Relaxed point defects in Te6Sb3Y (R3m)

Each is one defect in a periodic cell, named by the atoms that it adds and removes. Nearby atoms may have rearranged, and its site needn't be the most stable one. Unless it was free, the lattice is the bulk crystal's, which may come from another functional.

One Sb vacancy (Sb20Te42Y7), relaxed in r2SCAN+rVV10:
69
Lattice="8.606 7.453 0 -10.7575 3.7265 0 -15.0604 1.2422 20.6434" pbc="T T T"
Sb -2.133 1.256 1.674
Sb -8.584 4.959 1.689
Sb -4.302 4.96 1.671
Sb 0.008 4.966 1.686
Sb 4.32 4.977 1.681
Sb -2.137 8.693 1.696
Sb 2.18 8.684 1.669
Te -8.596 2.486 3.645
Te -4.293 2.482 3.641
Te -10.746 6.215 3.634
Te -6.447 6.209 3.631
Te -2.138 6.208 3.647
Te 2.166 6.207 3.63
Te -4.295 9.936 3.646
Sb -10.741 3.721 5.667
Sb -6.435 3.732 5.683
Sb -2.139 3.72 5.683
Sb -8.59 7.457 5.685
Sb -4.283 7.454 5.673
Sb 0.012 7.455 5.668
Sb -6.442 11.184 5.684
Te -8.597 4.972 7.349
Te -2.137 8.693 7.349
Te -6.45 1.249 7.353
Te -12.902 4.963 7.356
Te -4.289 4.97 7.357
Te -10.748 8.701 7.351
Te -6.44 8.696 7.354
Te -8.603 2.481 10.311
Te -15.093 6.209 10.302
Te -10.758 6.227 10.303
Te -6.463 6.205 10.319
Te -2.172 6.213 10.314
Te -8.614 9.923 10.31
Te -4.299 9.91 10.303
Y -15.049 3.705 12.004
Y -10.758 3.75 12.003
Y -6.47 3.738 12.037
Y -12.944 7.446 12.008
Y -8.603 7.446 12.034
Y -4.323 7.44 12.039
Y -10.766 11.176 11.99
Te -10.77 1.23 13.909
Te -17.229 4.982 13.911
Te -12.919 4.97 13.88
Te -8.642 4.97 13.926
Te -15.058 8.673 13.929
Te -10.753 8.698 13.908
Te -6.454 8.725 13.926
Sb -12.918 2.398 16.072
Sb -15.146 6.249 16.072
Sb -19.269 6.257 16.089
Sb -10.699 6.253 16.071
Sb -8.624 9.821 16.09
Sb -13.011 10.002 16.093
Te -19.373 3.728 17.669
Te -15.061 3.659 17.682
Te -10.723 3.767 17.679
Te -17.203 7.435 17.657
Te -8.642 7.438 17.655
Te -12.982 7.476 17.682
Te -15.069 11.204 17.658
Te -21.491 4.976 20.615
Te -17.195 4.955 20.614
Te -12.895 4.966 20.637
Te -19.335 8.695 20.625
Te -15.055 8.704 20.624
Te -10.75 8.699 20.612
Te -17.203 12.406 20.628
